Relaxed structures from a DFT study of an adlayer of CH3 on Ni-terminated δ-Ni2Si(100) (axes b < a < c)

They can include metastable forms and reference structures, such as a clean host or a free molecule. Learned potentials proposed many of the starting structures, and made any amorphous part.

A slab (C6H18Ni48Si24), relaxed in rev-vdW-DF2 with the first 32 atoms held:
96
Lattice="10.2355 0 0 -0.551 10.2207 0 0 0 22.5" pbc="T T F"
Ni 0.311 1.679 6
Ni 7.85 4.234 6
Ni 5.154 6.789 6
Ni 2.457 9.344 6
Ni 4.737 0.949 6.646
Ni 2.041 3.504 6.646
Ni 9.58 6.059 6.646
Ni 6.883 8.614 6.646
Si 9.008 0.055 6.872
Si 6.311 2.61 6.872
Si 3.615 5.165 6.872
Si 0.918 7.72 6.872
Si 2.542 1.332 7.232
Si -0.155 3.887 7.232
Si 7.384 6.443 7.232
Si 4.687 8.998 7.232
Ni 8.507 2.226 7.459
Ni 5.81 4.782 7.459
Ni 3.114 7.337 7.459
Ni 0.417 9.892 7.459
Ni 6.777 0.401 8.104
Ni 4.081 2.956 8.104
Ni 1.384 5.511 8.104
Ni 8.923 8.067 8.104
Ni 0.762 2.154 8.508
Ni 8.3 4.709 8.508
Ni 5.604 7.264 8.508
Ni 2.907 9.819 8.508
Ni 9.268 0.329 9.154
Ni 6.571 2.884 9.154
Ni 3.874 5.439 9.154
Ni 1.178 7.994 9.154
Si 4.993 1.21 9.34
Si 2.287 3.773 9.339
Si 9.835 6.32 9.34
Si 7.13 8.883 9.339
Si 8.746 2.479 9.793
Si 6.034 5.019 9.774
Si 3.353 7.589 9.793
Si 0.641 10.129 9.774
Ni 2.775 1.578 9.939
Ni 7.617 6.688 9.939
Ni 0.08 4.135 9.971
Ni 4.922 9.246 9.971
Ni 4.469 3.367 10.533
Ni 9.311 8.477 10.533
Ni 7.207 0.854 10.552
Ni 1.814 5.965 10.552
Ni 0.388 1.736 11.021
Ni 7.902 4.313 11.02
Ni 5.23 6.846 11.021
Ni 2.509 9.424 11.02
Ni 4.722 0.923 11.573
Ni 2.017 3.488 11.572
Ni 9.564 6.033 11.573
Ni 6.859 8.598 11.572
Si 6.254 2.552 12.147
Si 3.559 5.105 12.15
Si 0.86 7.663 12.147
Si 8.402 10.215 12.149
Ni 8.492 2.212 12.194
Ni 5.781 4.751 12.159
Ni 3.098 7.322 12.194
Ni 0.388 9.861 12.159
Si 2.517 1.306 12.348
Si 7.36 6.417 12.348
Si -0.133 3.909 12.395
Si 4.709 9.02 12.394
Ni 6.792 0.418 12.948
Ni 4.082 2.957 12.898
Ni 1.398 5.528 12.948
Ni 8.924 8.067 12.898
C 9.388 3.157 14.042
C 3.995 8.267 14.042
H 8.61 2.342 14.056
H 3.217 7.452 14.057
C 2.908 1.723 14.24
C 7.751 6.833 14.24
H 3.675 2.522 14.561
H 0.004 2.742 14.599
H 8.936 3.987 14.601
H 8.517 7.633 14.561
H 4.847 7.853 14.599
H 3.543 9.098 14.601
H 3.273 0.803 14.718
H 1.974 2.048 14.716
H 8.115 5.914 14.718
H 6.816 7.159 14.716
C 6.704 0.333 14.893
C 1.311 5.444 14.893
H 5.687 0.566 15.242
H 1.596 4.442 15.249
H 0.293 5.677 15.242
H 6.439 9.552 15.249
H 7.403 1.072 15.316
H 2.01 6.183 15.316

A slab (C6H18Ni48Si24), relaxed in rev-vdW-DF2 with the first 32 atoms held:
96
Lattice="10.2355 0 0 -0.551 10.2207 0 0 0 22.5" pbc="T T F"
Ni 0.311 1.679 6
Ni 7.85 4.234 6
Ni 5.154 6.789 6
Ni 2.457 9.344 6
Ni 4.737 0.949 6.646
Ni 2.041 3.504 6.646
Ni 9.58 6.059 6.646
Ni 6.883 8.614 6.646
Si 9.008 0.055 6.872
Si 6.311 2.61 6.872
Si 3.615 5.165 6.872
Si 0.918 7.72 6.872
Si 2.542 1.332 7.232
Si -0.155 3.887 7.232
Si 7.384 6.443 7.232
Si 4.687 8.998 7.232
Ni 8.507 2.226 7.459
Ni 5.81 4.782 7.459
Ni 3.114 7.337 7.459
Ni 0.417 9.892 7.459
Ni 6.777 0.401 8.104
Ni 4.081 2.956 8.104
Ni 1.384 5.511 8.104
Ni 8.923 8.067 8.104
Ni 0.762 2.154 8.508
Ni 8.3 4.709 8.508
Ni 5.604 7.264 8.508
Ni 2.907 9.819 8.508
Ni 9.268 0.329 9.154
Ni 6.571 2.884 9.154
Ni 3.874 5.439 9.154
Ni 1.178 7.994 9.154
Si 4.979 1.22 9.332
Si 9.838 6.315 9.333
Si 7.134 8.879 9.312
Si 2.288 3.765 9.366
Si 8.735 2.472 9.794
Si 6.041 5.035 9.772
Si 3.354 7.581 9.772
Si 0.65 10.133 9.794
Ni 7.632 6.696 9.937
Ni 4.927 9.259 9.937
Ni 2.764 1.574 9.973
Ni 0.075 4.123 9.973
Ni 4.46 3.392 10.52
Ni 1.798 5.914 10.52
Ni 7.19 0.864 10.569
Ni 9.363 8.503 10.569
Ni 0.376 1.747 10.988
Ni 7.915 4.297 11.024
Ni 2.516 9.413 11.024
Ni 5.22 6.86 11.055
Ni 6.857 8.587 11.527
Ni 4.71 0.953 11.569
Ni 2.031 3.493 11.63
Ni 9.585 6.031 11.569
Si 6.262 2.561 12.135
Ni 5.8 4.765 12.137
Ni 3.097 7.326 12.137
Si 0.872 7.669 12.136
Si 8.389 10.204 12.057
Ni 8.492 2.187 12.242
Si 3.575 5.123 12.229
Ni 0.378 9.875 12.242
Si 7.387 6.399 12.325
Si 4.644 8.998 12.325
Si 2.559 1.366 12.397
Si -0.121 3.905 12.397
Ni 6.768 0.366 12.901
Ni 4.148 2.994 12.946
Ni 1.417 5.58 12.947
Ni 8.887 8.056 12.901
C 1.888 0.611 14.06
H 8.666 2.325 14.088
C 9.397 3.193 14.06
H 0.5 10.066 14.09
C 7.754 6.812 14.232
C 5.038 9.386 14.232
H 2.728 0.129 14.578
H 8.883 4.01 14.582
H 8.463 7.653 14.575
H 5.838 10.14 14.576
H 1.514 1.453 14.658
H 0.021 2.852 14.654
H 8.167 5.906 14.693
H 6.792 7.06 14.7
H 5.338 8.44 14.7
H 4.111 9.749 14.694
C 4.188 2.904 14.891
C 1.327 5.611 14.892
H 4.492 1.898 15.218
H 0.312 5.881 15.22
H 3.182 3.134 15.274
H 4.903 3.648 15.273
H 1.589 4.612 15.273
H 2.046 6.35 15.274

A slab (C7H21Ni48Si24), relaxed in rev-vdW-DF2 with the first 32 atoms held:
100
Lattice="10.2355 0 0 -0.551 10.2207 0 0 0 22.5" pbc="T T F"
Ni 0.311 1.679 6
Ni 7.85 4.234 6
Ni 5.154 6.789 6
Ni 2.457 9.344 6
Ni 4.737 0.949 6.646
Ni 2.041 3.504 6.646
Ni 9.58 6.059 6.646
Ni 6.883 8.614 6.646
Si 9.008 0.055 6.872
Si 6.311 2.61 6.872
Si 3.615 5.165 6.872
Si 0.918 7.72 6.872
Si 2.542 1.332 7.232
Si -0.155 3.887 7.232
Si 7.384 6.443 7.232
Si 4.687 8.998 7.232
Ni 8.507 2.226 7.459
Ni 5.81 4.782 7.459
Ni 3.114 7.337 7.459
Ni 0.417 9.892 7.459
Ni 6.777 0.401 8.104
Ni 4.081 2.956 8.104
Ni 1.384 5.511 8.104
Ni 8.923 8.067 8.104
Ni 0.762 2.154 8.508
Ni 8.3 4.709 8.508
Ni 5.604 7.264 8.508
Ni 2.907 9.819 8.508
Ni 9.268 0.329 9.154
Ni 6.571 2.884 9.154
Ni 3.874 5.439 9.154
Ni 1.178 7.994 9.154
Si 4.99 1.203 9.341
Si 2.281 3.769 9.341
Si 9.833 6.323 9.348
Si 7.133 8.881 9.348
Si 6.054 5.038 9.737
Si 8.748 2.491 9.787
Si 3.365 7.591 9.787
Si 0.646 10.134 9.793
Ni 2.779 1.582 9.935
Ni 0.078 4.135 9.996
Ni 7.633 6.705 9.951
Ni 4.922 9.243 9.996
Ni 7.214 0.842 10.54
Ni 4.503 3.402 10.526
Ni 1.8 5.971 10.54
Ni 9.349 8.517 10.573
Ni 0.403 1.74 10.984
Ni 7.817 4.318 11.039
Ni 5.241 6.76 11.039
Ni 2.513 9.439 10.984
Ni 4.712 0.952 11.601
Ni 2.046 3.478 11.602
Ni 9.558 6.012 11.585
Ni 6.838 8.59 11.585
Si 6.291 2.58 11.992
Si 3.587 5.143 11.992
Si 0.854 7.649 12.101
Si 8.389 10.207 12.104
Ni 8.524 2.215 12.181
Ni 3.102 7.352 12.181
Ni 0.396 9.87 12.256
Si 2.576 1.367 12.369
Si -0.098 3.905 12.407
Si 7.363 6.419 12.362
Si 4.702 9.056 12.407
Ni 5.783 4.752 12.463
Ni 6.79 0.455 12.934
Ni 4.161 3.04 12.933
Ni 1.437 5.526 12.934
Ni 8.911 8.052 12.91
H 8.61 2.344 14.047
C 9.351 3.195 14.041
H 3.225 7.449 14.048
C 4.039 8.229 14.04
C 1.93 0.68 14.069
H 0.595 10.077 14.105
C 7.792 6.87 14.27
C 5.205 4.141 14.36
H 8.836 4.03 14.534
H 4.901 7.754 14.528
H 2.79 0.276 14.62
H 1.486 1.516 14.626
H 8.551 7.674 14.595
H -0.051 2.846 14.665
H 4.456 3.347 14.711
H 8.162 5.95 14.742
H 6.854 7.184 14.745
H 3.654 9.043 14.669
H 6.157 3.833 14.815
H 4.844 5.074 14.816
C 6.647 0.407 14.879
C 1.401 5.377 14.878
H 5.623 0.649 15.202
H 1.684 4.363 15.2
H 7.339 1.152 15.303
H 0.395 5.613 15.26
H 2.121 6.097 15.302
H 6.371 9.631 15.258

A slab (C7H21Ni48Si24), relaxed in rev-vdW-DF2 with the first 32 atoms held:
100
Lattice="10.2355 0 0 -0.551 10.2207 0 0 0 22.5" pbc="T T F"
Ni 0.311 1.679 6
Ni 7.85 4.234 6
Ni 5.154 6.789 6
Ni 2.457 9.344 6
Ni 4.737 0.949 6.646
Ni 2.041 3.504 6.646
Ni 9.58 6.059 6.646
Ni 6.883 8.614 6.646
Si 9.008 0.055 6.872
Si 6.311 2.61 6.872
Si 3.615 5.165 6.872
Si 0.918 7.72 6.872
Si 2.542 1.332 7.232
Si -0.155 3.887 7.232
Si 7.384 6.443 7.232
Si 4.687 8.998 7.232
Ni 8.507 2.226 7.459
Ni 5.81 4.782 7.459
Ni 3.114 7.337 7.459
Ni 0.417 9.892 7.459
Ni 6.777 0.401 8.104
Ni 4.081 2.956 8.104
Ni 1.384 5.511 8.104
Ni 8.923 8.067 8.104
Ni 0.762 2.154 8.508
Ni 8.3 4.709 8.508
Ni 5.604 7.264 8.508
Ni 2.907 9.819 8.508
Ni 9.268 0.329 9.154
Ni 6.571 2.884 9.154
Ni 3.874 5.439 9.154
Ni 1.178 7.994 9.154
Si 4.981 1.212 9.288
Si 2.291 3.762 9.287
Si 9.818 6.319 9.296
Si 7.13 8.866 9.296
Si 8.755 2.473 9.789
Si 6.057 5.043 9.784
Si 3.346 7.598 9.79
Si 0.676 10.165 9.755
Ni 0.086 4.143 9.928
Ni 4.93 9.251 9.928
Ni 2.791 1.595 9.952
Ni 7.615 6.686 9.974
Ni 7.189 0.845 10.52
Ni 4.516 3.417 10.534
Ni 1.805 5.947 10.52
Ni 9.357 8.525 10.506
Ni 7.935 4.257 11.034
Ni 5.172 6.875 11.035
Ni 0.345 1.692 11.1
Ni 2.467 9.379 11.1
Ni 4.748 0.909 11.515
Ni 2.002 3.513 11.515
Ni 6.883 8.618 11.55
Ni 9.584 6.058 11.55
Si 8.984 0.029 11.949
Si 0.893 7.695 11.95
Si 6.261 2.571 11.983
Si 3.579 5.113 11.986
Ni 5.802 4.772 12.226
Si 2.521 1.31 12.309
Si -0.172 3.902 12.318
Si 4.704 8.981 12.319
Ni 8.468 2.2 12.356
Si 7.436 6.496 12.374
Ni 3.088 7.297 12.356
Ni 0.388 9.862 12.436
Ni 4.065 2.939 12.841
Ni 8.996 8.144 12.907
Ni 6.856 0.486 12.965
Ni 1.466 5.593 12.966
H 5.968 4.943 14.062
C 6.751 5.769 14.052
C 2.956 1.764 14.211
C 0.125 4.154 14.24
C 4.948 9.282 14.241
H 8.565 2.384 14.327
H 3.247 7.423 14.329
C -0.194 9.251 14.322
C 7.782 1.597 14.419
C 2.518 6.586 14.419
H 3.719 2.568 14.531
H 0.923 4.854 14.608
H 7.599 5.353 14.613
H 6.292 6.592 14.617
H 5.62 10.103 14.609
H 3.318 0.841 14.682
H 2.017 2.074 14.686
H 0.397 3.178 14.666
H 9.427 4.512 14.695
H 5.346 8.361 14.687
H 9.289 8.455 14.673
H 3.965 9.513 14.675
H 0.759 8.949 14.777
H -0.549 10.187 14.775
H 8.232 0.809 15.043
H 6.947 2.079 14.951
H 3.057 5.786 14.952
H 1.7 6.98 15.042

A slab (C7H21Ni48Si24), relaxed in rev-vdW-DF2 with the first 32 atoms held:
100
Lattice="10.2355 0 0 -0.551 10.2207 0 0 0 22.5" pbc="T T F"
Ni 0.311 1.679 6
Ni 7.85 4.234 6
Ni 5.154 6.789 6
Ni 2.457 9.344 6
Ni 4.737 0.949 6.646
Ni 2.041 3.504 6.646
Ni 9.58 6.059 6.646
Ni 6.883 8.614 6.646
Si 9.008 0.055 6.872
Si 6.311 2.61 6.872
Si 3.615 5.165 6.872
Si 0.918 7.72 6.872
Si 2.542 1.332 7.232
Si -0.155 3.887 7.232
Si 7.384 6.443 7.232
Si 4.687 8.998 7.232
Ni 8.507 2.226 7.459
Ni 5.81 4.782 7.459
Ni 3.114 7.337 7.459
Ni 0.417 9.892 7.459
Ni 6.777 0.401 8.104
Ni 4.081 2.956 8.104
Ni 1.384 5.511 8.104
Ni 8.923 8.067 8.104
Ni 0.762 2.154 8.508
Ni 8.3 4.709 8.508
Ni 5.604 7.264 8.508
Ni 2.907 9.819 8.508
Ni 9.268 0.329 9.154
Ni 6.571 2.884 9.154
Ni 3.874 5.439 9.154
Ni 1.178 7.994 9.154
Si 4.989 1.203 9.342
Si 2.282 3.77 9.341
Si 9.833 6.323 9.347
Si 7.133 8.882 9.348
Si 6.053 5.038 9.738
Si 8.747 2.491 9.787
Si 3.365 7.591 9.788
Si 0.647 10.134 9.792
Ni 2.778 1.582 9.936
Ni 0.078 4.135 9.996
Ni 7.633 6.705 9.951
Ni 4.922 9.243 9.996
Ni 7.214 0.842 10.54
Ni 4.503 3.402 10.526
Ni 1.801 5.972 10.54
Ni 9.349 8.517 10.573
Ni 0.403 1.74 10.983
Ni 7.817 4.318 11.039
Ni 5.239 6.76 11.039
Ni 2.514 9.439 10.984
Ni 4.711 0.952 11.603
Ni 2.044 3.479 11.602
Ni 9.557 6.013 11.584
Ni 6.836 8.589 11.585
Si 6.291 2.58 11.992
Si 3.584 5.143 11.994
Si 0.853 7.65 12.103
Si 8.389 10.206 12.1
Ni 8.523 2.215 12.181
Ni 3.101 7.353 12.182
Ni 0.397 9.87 12.256
Si 2.574 1.368 12.369
Si -0.1 3.906 12.406
Si 7.362 6.419 12.362
Si 4.701 9.055 12.407
Ni 5.782 4.752 12.461
Ni 6.79 0.453 12.934
Ni 4.159 3.04 12.933
Ni 1.434 5.528 12.934
Ni 8.909 8.053 12.909
H 8.619 2.336 14.05
C 9.349 3.196 14.041
H 3.226 7.446 14.05
C 4.037 8.23 14.042
C 1.923 0.684 14.068
H 0.592 10.077 14.104
C 7.791 6.868 14.269
C 5.205 4.142 14.359
H 8.825 4.028 14.529
H 4.9 7.759 14.531
H 2.783 0.285 14.624
H 1.475 1.52 14.622
H 8.553 7.67 14.594
H -0.049 2.861 14.668
H 4.453 3.351 14.712
H 8.159 5.948 14.742
H 6.854 7.186 14.745
H 3.649 9.044 14.668
H 6.156 3.833 14.814
H 4.846 5.077 14.813
C 6.655 0.401 14.879
C 1.393 5.381 14.879
H 5.631 0.641 15.207
H 1.679 4.368 15.2
H 7.347 1.148 15.301
H 0.386 5.613 15.259
H 2.109 6.103 15.304
H 6.383 9.626 15.255

A slab (C7H21Ni48Si24), relaxed in rev-vdW-DF2 with the first 32 atoms held:
100
Lattice="10.2355 0 0 -0.551 10.2207 0 0 0 22.5" pbc="T T F"
Ni 0.311 1.679 6
Ni 7.85 4.234 6
Ni 5.154 6.789 6
Ni 2.457 9.344 6
Ni 4.737 0.949 6.646
Ni 2.041 3.504 6.646
Ni 9.58 6.059 6.646
Ni 6.883 8.614 6.646
Si 9.008 0.055 6.872
Si 6.311 2.61 6.872
Si 3.615 5.165 6.872
Si 0.918 7.72 6.872
Si 2.542 1.332 7.232
Si -0.155 3.887 7.232
Si 7.384 6.443 7.232
Si 4.687 8.998 7.232
Ni 8.507 2.226 7.459
Ni 5.81 4.782 7.459
Ni 3.114 7.337 7.459
Ni 0.417 9.892 7.459
Ni 6.777 0.401 8.104
Ni 4.081 2.956 8.104
Ni 1.384 5.511 8.104
Ni 8.923 8.067 8.104
Ni 0.762 2.154 8.508
Ni 8.3 4.709 8.508
Ni 5.604 7.264 8.508
Ni 2.907 9.819 8.508
Ni 9.268 0.329 9.154
Ni 6.571 2.884 9.154
Ni 3.874 5.439 9.154
Ni 1.178 7.994 9.154
Si 4.975 1.217 9.324
Si 2.295 3.765 9.343
Si 9.827 6.327 9.343
Si 7.138 8.867 9.324
Si 8.738 2.47 9.755
Si 6.059 5.041 9.788
Si 3.343 7.579 9.768
Si 0.662 10.154 9.788
Ni 0.083 4.138 9.938
Ni 4.928 9.252 9.925
Ni 2.773 1.58 9.995
Ni 7.619 6.687 9.995
Ni 7.194 0.841 10.543
Ni 4.497 3.427 10.54
Ni 1.772 5.921 10.525
Ni 9.37 8.508 10.54
Ni 0.284 1.772 11.036
Ni 7.944 4.212 11.037
Ni 5.219 6.884 11.023
Ni 2.549 9.415 11.023
Ni 4.762 0.918 11.566
Ni 2.028 3.464 11.58
Ni 9.54 6.044 11.58
Ni 6.852 8.637 11.566
Si 8.972 0.023 12.01
Si 6.282 2.572 12.009
Si 3.566 5.103 12.138
Ni 3.083 7.304 12.119
Si 0.859 7.669 12.137
Ni 5.812 4.779 12.182
Ni 0.415 9.894 12.182
Si -0.167 3.875 12.337
Si 2.606 1.348 12.404
Si 7.397 6.507 12.404
Si 4.677 8.986 12.36
Ni 8.481 2.199 12.467
Ni 4.14 2.956 12.928
Ni 1.392 5.52 12.884
Ni 8.921 8.125 12.928
Ni 6.862 0.492 13.01
C 1.836 0.628 14.041
H 5.961 4.865 14.045
C 6.719 5.699 14.041
H 0.49 10.05 14.045
C 0.256 4.321 14.241
C 4.894 9.214 14.272
H 8.629 2.349 14.419
C 7.858 1.539 14.474
H 2.663 0.207 14.629
H 1.387 1.477 14.576
H 1.017 5.128 14.557
H 7.59 5.293 14.575
H 6.257 6.502 14.63
H 5.615 9.993 14.645
H 0.633 3.408 14.721
H 9.558 4.646 14.72
H 5.242 8.267 14.706
H 3.923 9.489 14.707
C 4.108 2.808 14.872
C 8.775 8.084 14.872
H 8.334 0.723 15.037
H 7.02 1.974 15.039
H 4.337 1.785 15.208
H 7.745 8.278 15.207
H 3.116 3.098 15.254
H 4.862 3.496 15.29
H 9.099 7.102 15.253
H 9.437 8.86 15.29

A slab (C8H24Ni48Si24), relaxed in rev-vdW-DF2 with the first 32 atoms held:
104
Lattice="10.2355 0 0 -0.551 10.2207 0 0 0 22.5" pbc="T T F"
Ni 0.311 1.679 6
Ni 7.85 4.234 6
Ni 5.154 6.789 6
Ni 2.457 9.344 6
Ni 4.737 0.949 6.646
Ni 2.041 3.504 6.646
Ni 9.58 6.059 6.646
Ni 6.883 8.614 6.646
Si 9.008 0.055 6.872
Si 6.311 2.61 6.872
Si 3.615 5.165 6.872
Si 0.918 7.72 6.872
Si 2.542 1.332 7.232
Si -0.155 3.887 7.232
Si 7.384 6.443 7.232
Si 4.687 8.998 7.232
Ni 8.507 2.226 7.459
Ni 5.81 4.782 7.459
Ni 3.114 7.337 7.459
Ni 0.417 9.892 7.459
Ni 6.777 0.401 8.104
Ni 4.081 2.956 8.104
Ni 1.384 5.511 8.104
Ni 8.923 8.067 8.104
Ni 0.762 2.154 8.508
Ni 8.3 4.709 8.508
Ni 5.604 7.264 8.508
Ni 2.907 9.819 8.508
Ni 9.268 0.329 9.154
Ni 6.571 2.884 9.154
Ni 3.874 5.439 9.154
Ni 1.178 7.994 9.154
Si 4.987 1.214 9.364
Si 2.29 3.769 9.364
Si 9.829 6.324 9.364
Si 7.132 8.88 9.364
Si 8.743 2.475 9.783
Si 6.046 5.03 9.786
Si 3.35 7.585 9.783
Si 0.653 10.14 9.786
Ni 2.777 1.584 9.973
Ni 0.081 4.14 9.978
Ni 7.619 6.694 9.974
Ni 4.923 9.25 9.978
Ni 7.196 0.844 10.559
Ni 4.5 3.398 10.555
Ni 1.803 5.954 10.559
Ni 9.342 8.509 10.555
Ni 0.372 1.741 10.982
Ni 7.913 4.295 10.98
Ni 5.214 6.851 10.982
Ni 2.52 9.406 10.98
Ni 4.696 0.928 11.62
Ni 2.005 3.478 11.621
Ni 9.538 6.038 11.621
Ni 6.847 8.588 11.621
Si 6.249 2.548 12.096
Si 3.556 5.105 12.094
Si 0.856 7.658 12.097
Si 8.398 10.215 12.094
Ni 8.491 2.208 12.216
Ni 5.804 4.769 12.219
Ni 3.097 7.318 12.217
Ni 0.41 9.879 12.219
Si 2.555 1.362 12.397
Si -0.149 3.911 12.401
Si 7.397 6.472 12.398
Si 4.693 9.022 12.401
Ni 6.782 0.427 12.95
Ni 1.389 5.537 12.95
Ni 4.104 3.006 12.957
Ni 8.945 8.116 12.957
C 1.869 0.62 14.061
H 8.649 2.3 14.083
C 9.382 3.157 14.053
H 5.999 4.855 14.099
C 6.71 5.729 14.062
H 3.256 7.411 14.083
C 3.989 8.268 14.053
H 0.605 9.968 14.098
H 2.751 0.292 14.628
H 1.369 1.432 14.603
H 0.017 2.806 14.621
H 8.896 3.974 14.6
H 7.593 5.403 14.629
H 6.21 6.541 14.603
H 4.86 7.916 14.62
H 3.504 9.085 14.601
C 6.648 0.374 14.889
C 4.075 3.136 14.901
C 1.257 5.48 14.89
C 8.911 8.243 14.901
H 5.603 0.496 15.208
H 4.106 4.192 15.21
H 1.651 4.517 15.244
H 0.213 5.601 15.209
H 8.96 9.298 15.211
H 6.491 9.631 15.246
H 7.251 1.192 15.316
H 4.962 2.609 15.284
H 3.166 2.675 15.312
H 1.86 6.299 15.316
H 9.787 7.7 15.286
H 7.991 7.799 15.308

A slab (C8H24Ni48Si24), relaxed in rev-vdW-DF2 with the first 32 atoms held:
104
Lattice="10.2355 0 0 -0.551 10.2207 0 0 0 22.5" pbc="T T F"
Ni 0.311 1.679 6
Ni 7.85 4.234 6
Ni 5.154 6.789 6
Ni 2.457 9.344 6
Ni 4.737 0.949 6.646
Ni 2.041 3.504 6.646
Ni 9.58 6.059 6.646
Ni 6.883 8.614 6.646
Si 9.008 0.055 6.872
Si 6.311 2.61 6.872
Si 3.615 5.165 6.872
Si 0.918 7.72 6.872
Si 2.542 1.332 7.232
Si -0.155 3.887 7.232
Si 7.384 6.443 7.232
Si 4.687 8.998 7.232
Ni 8.507 2.226 7.459
Ni 5.81 4.782 7.459
Ni 3.114 7.337 7.459
Ni 0.417 9.892 7.459
Ni 6.777 0.401 8.104
Ni 4.081 2.956 8.104
Ni 1.384 5.511 8.104
Ni 8.923 8.067 8.104
Ni 0.762 2.154 8.508
Ni 8.3 4.709 8.508
Ni 5.604 7.264 8.508
Ni 2.907 9.819 8.508
Ni 9.268 0.329 9.154
Ni 6.571 2.884 9.154
Ni 3.874 5.439 9.154
Ni 1.178 7.994 9.154
Si 4.976 1.216 9.325
Si 2.294 3.756 9.325
Si 9.818 6.326 9.325
Si 7.137 8.867 9.325
Si 8.737 2.469 9.779
Si 6.062 5.048 9.78
Si 3.344 7.579 9.779
Si 0.669 10.158 9.78
Ni 0.087 4.143 9.923
Ni 4.929 9.253 9.923
Ni 2.772 1.575 10.014
Ni 7.615 6.686 10.014
Ni 7.187 0.833 10.532
Ni 4.513 3.413 10.523
Ni 1.794 5.944 10.533
Ni 9.356 8.523 10.523
Ni 0.316 1.782 11.031
Ni 7.953 4.245 11.031
Ni 5.157 6.892 11.032
Ni 2.559 9.353 11.031
Ni 4.741 0.923 11.567
Ni 2.015 3.507 11.568
Ni 9.585 6.033 11.568
Ni 6.857 8.617 11.568
Si 8.978 0.008 12.011
Si 6.267 2.576 12.007
Si 3.584 5.119 12.011
Si 0.874 7.687 12.008
Ni 5.821 4.792 12.173
Ni 0.428 9.903 12.173
Si 2.594 1.387 12.412
Ni 8.478 2.196 12.369
Si -0.148 3.895 12.353
Si 7.437 6.496 12.411
Ni 3.085 7.307 12.373
Si 4.694 9.006 12.352
Ni 4.119 2.996 12.909
Ni 8.961 8.105 12.909
Ni 6.869 0.497 12.988
Ni 1.475 5.607 12.989
C 1.863 0.613 14.041
H 5.928 4.907 14.037
C 6.706 5.724 14.041
H 0.534 10.017 14.037
H 8.621 2.374 14.348
C 0.129 4.182 14.267
C 4.971 9.294 14.267
C 7.865 1.561 14.436
C 2.473 6.67 14.438
H 3.228 7.482 14.351
H 2.709 0.196 14.603
H 1.407 1.436 14.608
H 0.873 4.949 14.622
H 7.553 5.308 14.604
H 6.25 6.548 14.607
H 5.714 10.061 14.621
H 0.476 3.241 14.717
H 9.414 4.492 14.722
H 5.318 8.354 14.718
H 4.02 9.604 14.722
C 4.031 2.902 14.856
C 8.873 8.011 14.856
H 8.358 0.761 15.009
H 7.029 1.998 15.004
H 2.966 5.869 15.01
H 1.637 7.106 15.007
H 4.308 1.899 15.218
H 3.02 3.145 15.219
H 9.149 7.009 15.219
H 7.861 8.256 15.219
H 4.741 3.635 15.274
H 9.583 8.745 15.273

A slab (C8H24Ni48Si24), relaxed in rev-vdW-DF2 with the first 32 atoms held:
104
Lattice="10.2355 0 0 -0.551 10.2207 0 0 0 22.5" pbc="T T F"
Ni 0.311 1.679 6
Ni 7.85 4.234 6
Ni 5.154 6.789 6
Ni 2.457 9.344 6
Ni 4.737 0.949 6.646
Ni 2.041 3.504 6.646
Ni 9.58 6.059 6.646
Ni 6.883 8.614 6.646
Si 9.008 0.055 6.872
Si 6.311 2.61 6.872
Si 3.615 5.165 6.872
Si 0.918 7.72 6.872
Si 2.542 1.332 7.232
Si -0.155 3.887 7.232
Si 7.384 6.443 7.232
Si 4.687 8.998 7.232
Ni 8.507 2.226 7.459
Ni 5.81 4.782 7.459
Ni 3.114 7.337 7.459
Ni 0.417 9.892 7.459
Ni 6.777 0.401 8.104
Ni 4.081 2.956 8.104
Ni 1.384 5.511 8.104
Ni 8.923 8.067 8.104
Ni 0.762 2.154 8.508
Ni 8.3 4.709 8.508
Ni 5.604 7.264 8.508
Ni 2.907 9.819 8.508
Ni 9.268 0.329 9.154
Ni 6.571 2.884 9.154
Ni 3.874 5.439 9.154
Ni 1.178 7.994 9.154
Si 4.987 1.214 9.364
Si 2.291 3.768 9.363
Si 9.829 6.325 9.364
Si 7.133 8.879 9.365
Si 8.742 2.474 9.787
Si 6.047 5.03 9.783
Si 3.349 7.585 9.786
Si 0.653 10.141 9.783
Ni 2.778 1.584 9.977
Ni 0.081 4.139 9.972
Ni 7.62 6.695 9.979
Ni 4.922 9.249 9.975
Ni 7.197 0.843 10.555
Ni 4.5 3.399 10.558
Ni 1.803 5.954 10.554
Ni 9.341 8.51 10.559
Ni 0.374 1.741 10.98
Ni 7.911 4.297 10.982
Ni 5.215 6.849 10.98
Ni 2.515 9.406 10.982
Ni 4.7 0.922 11.621
Ni 2.001 3.483 11.62
Ni 9.547 6.032 11.621
Ni 6.842 8.59 11.622
Si 6.252 2.548 12.094
Si 3.554 5.103 12.093
Si 0.86 7.66 12.093
Si 8.393 10.212 12.1
Ni 8.499 2.213 12.219
Ni 5.795 4.762 12.216
Ni 3.107 7.324 12.219
Ni 0.399 9.874 12.217
Si 2.547 1.356 12.401
Si -0.141 3.916 12.395
Si 7.392 6.464 12.402
Si 4.701 9.027 12.4
Ni 4.085 2.982 12.95
Ni 8.93 8.088 12.949
Ni 6.797 0.449 12.957
Ni 1.413 5.561 12.957
C 1.843 0.603 14.053
H 8.682 2.315 14.096
C 9.409 3.177 14.06
H 5.945 4.858 14.082
C 6.684 5.71 14.052
H 3.295 7.412 14.1
C 4.011 8.282 14.062
H 0.549 9.974 14.083
H 2.712 0.242 14.618
H 1.367 1.423 14.604
H 0.051 2.834 14.623
H 8.923 3.996 14.604
H 7.553 5.352 14.619
H 6.204 6.53 14.601
H 4.892 7.952 14.629
H 3.514 9.096 14.604
C 6.749 0.564 14.901
C 3.949 2.932 14.889
C 1.423 5.691 14.903
C 8.813 8.007 14.889
H 6.844 1.613 15.219
H 4.324 1.962 15.246
H 2.906 3.075 15.207
H 1.343 6.746 15.207
H 9.187 7.032 15.233
H 7.773 8.147 15.216
H 5.807 0.16 15.298
H 4.566 3.739 15.316
H 0.582 5.131 15.335
H 2.372 5.269 15.268
H 9.436 8.808 15.32
H 7.045 10.198 15.289
